Relaxed structures from a DFT study of the reaction Si2H6(g) → Si2H5* + H* (dissociative adsorption) at the two atoms of one dimer (bare Ge and bare Ge) on otherwise Cl-covered Ge(001)-2×1

They can include metastable forms and reference structures, such as a clean host or a free molecule. Learned potentials proposed many of the starting structures, and made any amorphous part.

A slab (Cl14Ge112H32), relaxed in r2SCAN+rVV10 with the first 64 atoms held:
158
Lattice="16.001 0 0 0 16.001 0 0 0 27.5" pbc="T T F"
H 2 0.829 6
H 6 0.829 6
H 10.001 0.829 6
H 14.001 0.829 6
H 2 3.171 6
H 6 3.171 6
H 10.001 3.171 6
H 14.001 3.171 6
H 2 4.829 6
H 6 4.829 6
H 10.001 4.829 6
H 14.001 4.829 6
H 2 7.171 6
H 6 7.171 6
H 10.001 7.171 6
H 14.001 7.171 6
H 2 8.83 6
H 6 8.83 6
H 10.001 8.83 6
H 14.001 8.83 6
H 2 11.172 6
H 6 11.172 6
H 10.001 11.172 6
H 14.001 11.172 6
H 2 12.83 6
H 6 12.83 6
H 10.001 12.83 6
H 14.001 12.83 6
H 2 15.172 6
H 6 15.172 6
H 10.001 15.172 6
H 14.001 15.172 6
Ge 2 2 7
Ge 6 2 7
Ge 10.001 2 7
Ge 14.001 2 7
Ge 2 6 7
Ge 6 6 7
Ge 10.001 6 7
Ge 14.001 6 7
Ge 2 10.001 7
Ge 6 10.001 7
Ge 10.001 10.001 7
Ge 14.001 10.001 7
Ge 2 14.001 7
Ge 6 14.001 7
Ge 10.001 14.001 7
Ge 14.001 14.001 7
Ge 0 2 8.414
Ge 4 2 8.414
Ge 8.001 2 8.414
Ge 12.001 2 8.414
Ge 0 6 8.414
Ge 4 6 8.414
Ge 8.001 6 8.414
Ge 12.001 6 8.414
Ge 0 10.001 8.414
Ge 4 10.001 8.414
Ge 8.001 10.001 8.414
Ge 12.001 10.001 8.414
Ge 0 14.001 8.414
Ge 4 14.001 8.414
Ge 8.001 14.001 8.414
Ge 12.001 14.001 8.414
Ge 4.03 0 9.824
Ge 7.977 0 9.825
Ge 12.03 0 9.823
Ge 15.975 0 9.821
Ge 4.026 4.001 9.823
Ge 7.972 4 9.823
Ge 12.027 4.002 9.825
Ge 15.965 4.003 9.827
Ge 4.025 8 9.82
Ge 7.977 8.001 9.817
Ge 12.039 8 9.82
Ge 15.971 8.001 9.821
Ge 4.026 12 9.823
Ge 7.973 12.001 9.823
Ge 12.027 11.999 9.826
Ge 15.966 11.999 9.827
Ge 10.006 8.001 11.147
Ge 2.001 0 11.159
Ge 10.004 0 11.164
Ge 1.997 4 11.157
Ge 9.996 3.997 11.164
Ge 1.999 8.001 11.155
Ge 1.997 12.002 11.157
Ge 9.997 12.004 11.164
Ge 6.005 0 11.311
Ge 14.005 0 11.307
Ge 6.002 3.998 11.309
Ge 13.993 4.012 11.323
Ge 6.002 8.001 11.297
Ge 14.008 8 11.315
Ge 6.002 12.003 11.309
Ge 13.994 11.989 11.323
Ge 2.001 2 12.534
Ge 10.006 1.999 12.542
Ge 1.999 6.001 12.53
Ge 10.041 6.011 12.533
Ge 1.999 10.001 12.53
Ge 10.041 9.99 12.534
Ge 2.001 14.001 12.535
Ge 10.007 14.002 12.542
Ge 6.004 2.001 12.769
Ge 14.002 1.999 12.762
Ge 5.998 6.009 12.756
Ge 13.971 6.012 12.787
Ge 5.998 9.992 12.756
Ge 13.971 9.988 12.787
Ge 6.004 14.001 12.769
Ge 14.002 14.002 12.762
Ge 0.089 2.001 14.076
Ge 3.912 2 14.077
Ge 8.093 2.003 14.085
Ge 11.92 2.008 14.084
Ge 0.083 6.001 14.067
Ge 3.91 6 14.074
Ge 8.086 5.995 14.08
Ge 11.896 6.144 14.139
Ge 11.896 9.857 14.139
Ge 0.083 9.999 14.068
Ge 3.91 10.002 14.074
Ge 8.087 10.005 14.08
Ge 0.09 14 14.077
Ge 3.912 14.002 14.077
Ge 8.094 13.998 14.084
Ge 11.921 13.994 14.084
Ge 9.115 7.999 15.004
Ge 0.741 0 15.333
Ge 3.261 0 15.333
Ge 8.749 -0.001 15.339
Ge 11.272 0.001 15.338
Ge 0.737 4.005 15.327
Ge 3.258 4 15.329
Ge 8.794 4.001 15.319
Ge 11.315 4.054 15.294
Ge 0.737 8 15.323
Ge 3.26 8.001 15.327
Ge 11.314 11.948 15.294
Ge 0.738 11.995 15.328
Ge 3.261 12.002 15.33
Ge 8.794 11.999 15.319
Ge 11.507 8.001 15.82
Cl 0.002 4.004 17.349
Cl 12.002 4.048 17.341
Cl 8.038 4.067 17.339
Cl 4.026 8.002 17.342
Cl 15.97 8 17.337
Cl 8.039 11.933 17.339
Cl 4.003 11.998 17.35
Cl 12.004 11.956 17.34
Cl 0.004 0.001 17.354
Cl 4.004 0.001 17.352
Cl 12.002 0.001 17.361
Cl 3.997 4.003 17.35
Cl 0.006 11.996 17.352
Cl 8.013 15.999 17.361

A slab (Cl14Ge112H38Si2), relaxed in r2SCAN+rVV10 with the first 64 atoms held:
166
Lattice="16.001 0 0 0 16.001 0 0 0 27.5" pbc="T T F"
H 2 0.829 6
H 6 0.829 6
H 10.001 0.829 6
H 14.001 0.829 6
H 2 3.171 6
H 6 3.171 6
H 10.001 3.171 6
H 14.001 3.171 6
H 2 4.829 6
H 6 4.829 6
H 10.001 4.829 6
H 14.001 4.829 6
H 2 7.171 6
H 6 7.171 6
H 10.001 7.171 6
H 14.001 7.171 6
H 2 8.83 6
H 6 8.83 6
H 10.001 8.83 6
H 14.001 8.83 6
H 2 11.172 6
H 6 11.172 6
H 10.001 11.172 6
H 14.001 11.172 6
H 2 12.83 6
H 6 12.83 6
H 10.001 12.83 6
H 14.001 12.83 6
H 2 15.172 6
H 6 15.172 6
H 10.001 15.172 6
H 14.001 15.172 6
Ge 2 2 7
Ge 6 2 7
Ge 10.001 2 7
Ge 14.001 2 7
Ge 2 6 7
Ge 6 6 7
Ge 10.001 6 7
Ge 14.001 6 7
Ge 2 10.001 7
Ge 6 10.001 7
Ge 10.001 10.001 7
Ge 14.001 10.001 7
Ge 2 14.001 7
Ge 6 14.001 7
Ge 10.001 14.001 7
Ge 14.001 14.001 7
Ge 0 2 8.414
Ge 4 2 8.414
Ge 8.001 2 8.414
Ge 12.001 2 8.414
Ge 0 6 8.414
Ge 4 6 8.414
Ge 8.001 6 8.414
Ge 12.001 6 8.414
Ge 0 10.001 8.414
Ge 4 10.001 8.414
Ge 8.001 10.001 8.414
Ge 12.001 10.001 8.414
Ge 0 14.001 8.414
Ge 4 14.001 8.414
Ge 8.001 14.001 8.414
Ge 12.001 14.001 8.414
Ge 4.03 0 9.826
Ge 7.977 0 9.825
Ge 12.025 -0.001 9.826
Ge 15.972 0 9.824
Ge 4.03 4.001 9.825
Ge 7.98 4.001 9.826
Ge 12.025 3.998 9.822
Ge 15.963 4.003 9.828
Ge 4.024 8 9.817
Ge 7.98 8 9.814
Ge 12.036 7.999 9.817
Ge 15.964 8 9.82
Ge 4.029 12.001 9.823
Ge 7.981 12.001 9.825
Ge 12.03 12.004 9.819
Ge 15.963 11.999 9.827
Ge 1.994 8 11.149
Ge 10.008 7.996 11.143
Ge 2 0 11.161
Ge 9.999 -0.001 11.174
Ge 1.998 3.998 11.157
Ge 10.005 4.003 11.171
Ge 1.998 12.005 11.154
Ge 10.011 12.002 11.162
Ge 6.004 0.001 11.313
Ge 14 -0.001 11.311
Ge 6.005 4.001 11.312
Ge 13.988 4.011 11.32
Ge 6.001 7.999 11.288
Ge 14.002 8 11.314
Ge 6.005 12.002 11.307
Ge 13.99 11.989 11.32
Ge 1.999 2.001 12.539
Ge 10.002 2.002 12.548
Ge 1.991 6.003 12.53
Ge 10.037 6.012 12.533
Ge 1.988 10 12.524
Ge 10.054 9.99 12.512
Ge 1.999 14 12.538
Ge 10.002 13.996 12.549
Ge 6.02 9.989 12.745
Ge 6.011 2.002 12.772
Ge 13.991 2.001 12.764
Ge 6.021 6.014 12.755
Ge 13.94 6.01 12.784
Ge 13.942 9.991 12.784
Ge 6.01 13.999 12.77
Ge 13.991 13.998 12.765
Ge 8.133 9.97 14.015
Ge 0.083 1.999 14.077
Ge 3.916 1.998 14.078
Ge 8.093 2.011 14.1
Ge 11.913 2.015 14.093
Ge 0.06 5.986 14.053
Ge 3.921 5.988 14.064
Ge 8.117 6.034 14.057
Ge 11.877 6.177 14.149
Ge 11.879 9.824 14.146
Ge 0.062 10.015 14.052
Ge 3.918 10.015 14.052
Ge 0.083 14.001 14.077
Ge 3.916 14.004 14.077
Ge 8.09 13.991 14.102
Ge 11.912 13.986 14.096
Ge 3.186 8.005 15.246
Ge 8.957 8.013 15.246
Ge 0.737 -0.001 15.333
Ge 3.257 0 15.334
Ge 8.748 0 15.343
Ge 11.272 0.001 15.341
Ge 0.732 4.003 15.329
Ge 3.253 4 15.326
Ge 8.778 4.035 15.307
Ge 11.303 4.071 15.284
Ge 0.673 8 15.297
Ge 11.298 11.928 15.284
Ge 0.734 11.996 15.328
Ge 3.256 12 15.321
Ge 8.773 11.953 15.287
Ge 11.48 8.002 15.87
H 6.069 9.007 15.938
H 6.232 6.623 16.631
H 8.075 8.053 16.685
Si 6.391 8.042 17.01
Cl 4.013 4.052 17.347
Cl 8.051 4.124 17.35
Cl 11.986 4.054 17.337
Cl 15.992 8.003 17.344
Cl 8.002 11.764 17.316
Cl 4.025 11.935 17.341
Cl 11.971 11.941 17.341
Cl 11.998 0 17.368
Cl 0.014 4.017 17.359
Cl 3.847 8.019 17.407
Cl 0.016 11.983 17.359
Cl 0.006 15.999 17.358
Cl 3.996 15.998 17.358
Cl 8.014 15.988 17.37
Si 6.704 8.75 19.223
H 5.994 10.039 19.375
H 8.155 8.886 19.48
H 6.104 7.707 20.087

A slab (Cl14Ge112H38Si2), relaxed in r2SCAN+rVV10 with the first 64 atoms held:
166
Lattice="16.001 0 0 0 16.001 0 0 0 27.5" pbc="T T F"
H 2 0.829 6
H 6 0.829 6
H 10.001 0.829 6
H 14.001 0.829 6
H 2 3.171 6
H 6 3.171 6
H 10.001 3.171 6
H 14.001 3.171 6
H 2 4.829 6
H 6 4.829 6
H 10.001 4.829 6
H 14.001 4.829 6
H 2 7.171 6
H 6 7.171 6
H 10.001 7.171 6
H 14.001 7.171 6
H 2 8.83 6
H 6 8.83 6
H 10.001 8.83 6
H 14.001 8.83 6
H 2 11.172 6
H 6 11.172 6
H 10.001 11.172 6
H 14.001 11.172 6
H 2 12.83 6
H 6 12.83 6
H 10.001 12.83 6
H 14.001 12.83 6
H 2 15.172 6
H 6 15.172 6
H 10.001 15.172 6
H 14.001 15.172 6
Ge 2 2 7
Ge 6 2 7
Ge 10.001 2 7
Ge 14.001 2 7
Ge 2 6 7
Ge 6 6 7
Ge 10.001 6 7
Ge 14.001 6 7
Ge 2 10.001 7
Ge 6 10.001 7
Ge 10.001 10.001 7
Ge 14.001 10.001 7
Ge 2 14.001 7
Ge 6 14.001 7
Ge 10.001 14.001 7
Ge 14.001 14.001 7
Ge 0 2 8.414
Ge 4 2 8.414
Ge 8.001 2 8.414
Ge 12.001 2 8.414
Ge 0 6 8.414
Ge 4 6 8.414
Ge 8.001 6 8.414
Ge 12.001 6 8.414
Ge 0 10.001 8.414
Ge 4 10.001 8.414
Ge 8.001 10.001 8.414
Ge 12.001 10.001 8.414
Ge 0 14.001 8.414
Ge 4 14.001 8.414
Ge 8.001 14.001 8.414
Ge 12.001 14.001 8.414
Ge 4.031 0 9.824
Ge 7.978 0 9.825
Ge 12.029 0 9.824
Ge 15.975 0 9.821
Ge 4.027 4 9.823
Ge 7.978 4.001 9.825
Ge 12.027 4 9.824
Ge 15.964 4.002 9.826
Ge 4.023 8 9.819
Ge 7.976 8.001 9.815
Ge 12.034 8 9.82
Ge 15.968 8.001 9.819
Ge 4.027 12 9.823
Ge 7.978 12.001 9.825
Ge 12.027 12.001 9.824
Ge 15.964 11.999 9.826
Ge 10.001 8 11.146
Ge 2.001 0 11.159
Ge 10.004 0 11.168
Ge 1.996 3.998 11.155
Ge 10.003 4 11.168
Ge 1.995 8 11.153
Ge 1.997 12.002 11.155
Ge 10.003 12 11.169
Ge 6.005 0 11.312
Ge 14.004 0 11.308
Ge 6.004 3.999 11.308
Ge 13.992 4.013 11.322
Ge 6.001 8.001 11.294
Ge 14.005 8 11.312
Ge 6.004 12.002 11.308
Ge 13.992 11.988 11.321
Ge 2 2.001 12.535
Ge 10.007 2.001 12.546
Ge 1.992 6 12.528
Ge 10.033 6.013 12.533
Ge 1.992 10.001 12.528
Ge 10.033 9.988 12.533
Ge 2 14 12.535
Ge 10.007 14 12.546
Ge 6.006 2.001 12.77
Ge 13.999 2 12.762
Ge 6 6.009 12.754
Ge 13.957 6.013 12.785
Ge 6 9.992 12.754
Ge 13.958 9.988 12.784
Ge 6.006 14 12.77
Ge 13.999 14 12.762
Ge 0.088 2.001 14.077
Ge 3.913 2 14.077
Ge 8.093 2.004 14.092
Ge 11.921 2.011 14.091
Ge 0.073 5.998 14.064
Ge 3.908 5.999 14.065
Ge 8.097 6.006 14.058
Ge 11.885 6.167 14.136
Ge 11.886 9.834 14.136
Ge 0.073 10.001 14.064
Ge 3.909 10.002 14.066
Ge 8.096 9.995 14.058
Ge 0.088 13.999 14.076
Ge 3.913 14.001 14.077
Ge 8.093 13.997 14.092
Ge 11.921 13.99 14.091
Ge 9.004 8 15.161
Ge 0.739 -0.001 15.33
Ge 3.259 0 15.332
Ge 8.75 0 15.342
Ge 11.274 0 15.342
Ge 0.737 4.006 15.327
Ge 3.259 4.003 15.325
Ge 8.792 4.017 15.304
Ge 11.312 4.069 15.28
Ge 0.726 8 15.314
Ge 3.247 8.001 15.309
Ge 11.312 11.933 15.28
Ge 0.737 11.994 15.327
Ge 3.259 11.999 15.326
Ge 8.792 11.983 15.303
Ge 11.498 8.001 15.841
H 7.99 8.001 16.678
Cl 4.014 4.02 17.346
Cl 11.982 4.076 17.34
Cl 4.01 8 17.337
Cl 15.974 8 17.336
Cl 8.079 11.891 17.349
Cl 11.981 11.928 17.34
Cl 4.012 11.983 17.347
Cl 0.004 -0.001 17.353
Cl 3.998 0 17.355
Cl 8.013 0 17.367
Cl 11.999 0.001 17.369
Cl 0.011 4.005 17.355
Cl 8.079 4.108 17.35
Cl 0.011 11.995 17.355
Si 7.699 8.002 18.22
H 6.887 6.775 18.371
H 6.884 9.226 18.37
H 10.506 6.779 18.964
H 10.506 9.229 18.952
Si 9.759 8.006 19.326
H 9.445 8.012 20.776

A slab (Cl14Ge112H38Si2), relaxed in r2SCAN+rVV10 with the first 64 atoms held:
166
Lattice="16.001 0 0 0 16.001 0 0 0 27.5" pbc="T T F"
H 2 0.829 6
H 6 0.829 6
H 10.001 0.829 6
H 14.001 0.829 6
H 2 3.171 6
H 6 3.171 6
H 10.001 3.171 6
H 14.001 3.171 6
H 2 4.829 6
H 6 4.829 6
H 10.001 4.829 6
H 14.001 4.829 6
H 2 7.171 6
H 6 7.171 6
H 10.001 7.171 6
H 14.001 7.171 6
H 2 8.83 6
H 6 8.83 6
H 10.001 8.83 6
H 14.001 8.83 6
H 2 11.172 6
H 6 11.172 6
H 10.001 11.172 6
H 14.001 11.172 6
H 2 12.83 6
H 6 12.83 6
H 10.001 12.83 6
H 14.001 12.83 6
H 2 15.172 6
H 6 15.172 6
H 10.001 15.172 6
H 14.001 15.172 6
Ge 2 2 7
Ge 6 2 7
Ge 10.001 2 7
Ge 14.001 2 7
Ge 2 6 7
Ge 6 6 7
Ge 10.001 6 7
Ge 14.001 6 7
Ge 2 10.001 7
Ge 6 10.001 7
Ge 10.001 10.001 7
Ge 14.001 10.001 7
Ge 2 14.001 7
Ge 6 14.001 7
Ge 10.001 14.001 7
Ge 14.001 14.001 7
Ge 0 2 8.414
Ge 4 2 8.414
Ge 8.001 2 8.414
Ge 12.001 2 8.414
Ge 0 6 8.414
Ge 4 6 8.414
Ge 8.001 6 8.414
Ge 12.001 6 8.414
Ge 0 10.001 8.414
Ge 4 10.001 8.414
Ge 8.001 10.001 8.414
Ge 12.001 10.001 8.414
Ge 0 14.001 8.414
Ge 4 14.001 8.414
Ge 8.001 14.001 8.414
Ge 12.001 14.001 8.414
Ge 4.026 0 9.821
Ge 7.972 0 9.823
Ge 12.024 -0.001 9.824
Ge 15.971 0 9.824
Ge 4.036 4.002 9.826
Ge 7.975 4.001 9.825
Ge 12.023 4.001 9.826
Ge 15.973 4.001 9.824
Ge 4.033 8 9.82
Ge 7.967 7.999 9.821
Ge 12.024 8 9.816
Ge 15.977 8 9.82
Ge 4.037 11.999 9.825
Ge 7.973 12.002 9.822
Ge 12.024 12 9.824
Ge 15.974 12.001 9.822
Ge 10 7.995 11.149
Ge 1.999 0.002 11.159
Ge 2.002 4.001 11.156
Ge 9.999 4.003 11.172
Ge 2.005 8.002 11.153
Ge 2.004 12.004 11.154
Ge 9.997 12.001 11.163
Ge 9.998 15.996 11.165
Ge 5.996 -0.001 11.307
Ge 13.996 0 11.312
Ge 6.009 4.013 11.32
Ge 13.997 4 11.311
Ge 5.996 8.001 11.312
Ge 13.999 7.999 11.295
Ge 6.009 11.99 11.319
Ge 13.998 12.003 11.307
Ge 1.999 2.003 12.535
Ge 9.994 1.996 12.539
Ge 2.007 6.002 12.53
Ge 9.972 6.01 12.547
Ge 2.008 10.004 12.527
Ge 9.963 9.989 12.524
Ge 2 14.002 12.534
Ge 9.995 13.998 12.545
Ge 5.999 2 12.758
Ge 13.994 2.001 12.769
Ge 6.045 6.013 12.784
Ge 13.998 6.01 12.761
Ge 6.044 9.991 12.781
Ge 14.003 9.992 12.751
Ge 6.003 14 12.761
Ge 13.995 14 12.769
Ge 11.9 9.998 14.04
Ge 0.086 2 14.077
Ge 3.911 2.002 14.077
Ge 8.08 2.006 14.079
Ge 11.904 2.002 14.087
Ge 0.091 6.004 14.07
Ge 3.928 5.999 14.062
Ge 11.907 6.006 14.082
Ge 8.112 6.17 14.144
Ge 8.115 9.837 14.133
Ge 0.093 10.003 14.066
Ge 3.929 10.005 14.059
Ge 0.088 14.002 14.075
Ge 3.913 14.001 14.076
Ge 8.081 13.989 14.089
Ge 11.909 13.995 14.092
Ge 10.992 8.013 15.159
Ge 0.74 0.001 15.331
Ge 3.261 0.001 15.33
Ge 8.726 0 15.337
Ge 11.249 -0.001 15.339
Ge 0.739 4.004 15.324
Ge 3.262 4.008 15.328
Ge 11.199 4.006 15.309
Ge 8.677 4.06 15.274
Ge 0.764 8.006 15.311
Ge 3.283 8.003 15.309
Ge 8.693 11.933 15.281
Ge 0.742 12 15.325
Ge 3.264 11.996 15.325
Ge 11.214 11.979 15.302
Ge 8.502 8.01 15.844
H 11.965 8.152 16.683
Cl 7.974 4.014 17.322
Cl 15.976 4.027 17.342
Cl 4.038 8.004 17.331
Cl 8.021 11.925 17.338
Cl 11.949 11.852 17.337
Cl 15.99 11.992 17.345
Cl 0 0.003 17.354
Cl 3.994 0.002 17.354
Cl 3.985 4.009 17.356
Cl 11.896 4.017 17.366
Cl 0.049 8.037 17.355
Cl 3.995 11.996 17.351
Cl 7.999 15.998 17.364
Cl 11.985 15.99 17.364
H 13.312 6.66 17.944
Si 12.362 7.772 18.153
H 9.61 6.265 18.506
H 13.047 9.014 18.576
Si 10.387 7.25 19.29
H 9.619 8.5 19.498
H 10.798 6.671 20.593
